Computed properties of TaTi5O12 (C2/m)

The starting structure is a guess, made by putting other elements into another crystal's structure, and relaxing or resizing it with learned potentials.

Method
r2SCAN: meta-GGA DFT (VASP), gave the structure
PET-OMat-S: machine-learned potential, relaxed for itself

Computing times, on virtual CPUs of a shared Intel Xeon server
Method | k-points | One run
r2SCAN (VASP) | 6×6×5 | not given
r2SCAN (GPAW) | 6×6×5 | 15 min on 8 CPUs
PET-OMat-S | n/a | under 1 s on 1 CPU
One run is the wall time to compute the 18-atom cell from scratch, at fixed geometry with those k-points, plus any analysis of its bands, orbitals and charges, which differs between methods.

The density of states is a broadened average over interpolated bands, and can be 20% or more from the value at the Fermi level itself.

Properties
Method | Formation energy (eV/atom) | Volume per atom (Å³) | Bulk modulus (GPa) | Density of states within 0.4 eV of E_F (states/eV per atom)
r2SCAN | −3.310 | 10.72 | n/a | 0.48
PET-OMat-S | n/a | 10.96 | 209 | n/a

It has no band gap in r2SCAN, and the states at the Fermi level are mainly Ti d. The hybrid HSE06 in the program VASP has no result, as it failed a test of convergence.

Stability
At 0 K, PET-OMat-S finds no imaginary vibration in a supercell of 72 atoms.

Structure
The crystal is monoclinic (C2/m). Its primitive cell in fractional coordinates:
a, b, c = 5.518, 5.518, 7.196 Å; α, β, γ = 108.4°, 108.4°, 73.27°
O 0.6969 0.3031 0
O 0.3031 0.6969 0
O 0.1022 0.1022 0.2971
O 0.8978 0.8978 0.7029
O 0.2315 0.2315 0.035
O 0.7685 0.7685 0.965
O 0.4334 0.4334 0.6292
O 0.5666 0.5666 0.3708
O 0.9694 0.3642 0.6675
O 0.0306 0.6358 0.3325
O 0.6358 0.0306 0.3325
O 0.3642 0.9694 0.6675
Ti 0 0 0
Ti 0.3377 0.3377 0.3271
Ti 0.6623 0.6623 0.6729
Ti 0.3394 0.3394 0.8383
Ti 0.6606 0.6606 0.1617
Ta 0 0 0.5